Relaxed point defects in Hf2ZrC2 (R-3m)

Each is one defect in a periodic cell, named by the atoms that it adds and removes. Nearby atoms may have rearranged, and its site needn't be the most stable one. Unless it was free, the lattice is the bulk crystal's, which may come from another functional.

One interstitial H atom (C6HHf6Zr3), relaxed in r2SCAN with the lattice free:
16
Lattice="0 5.7386 0.0004 -4.9707 -8.6079 -0.0006 0 -7.6509 8.0358" pbc="T T T"
C -4.961 -6.69 1.414
C -3.312 -3.834 1.413
C -1.663 -0.951 1.414
Hf -4.957 -10.525 2.578
Hf -3.312 -7.639 2.58
Hf -1.667 -4.786 2.579
H -3.312 -5.74 3.423
Hf -4.967 -8.609 5.438
Hf -3.312 -5.742 5.436
Hf -1.658 -2.87 5.439
C -3.312 -9.566 6.603
C -1.654 -6.694 6.602
C 0 -3.825 6.602
Zr -3.312 -7.653 8.02
Zr -1.654 -4.782 8.035
Zr 0 -1.913 8.035
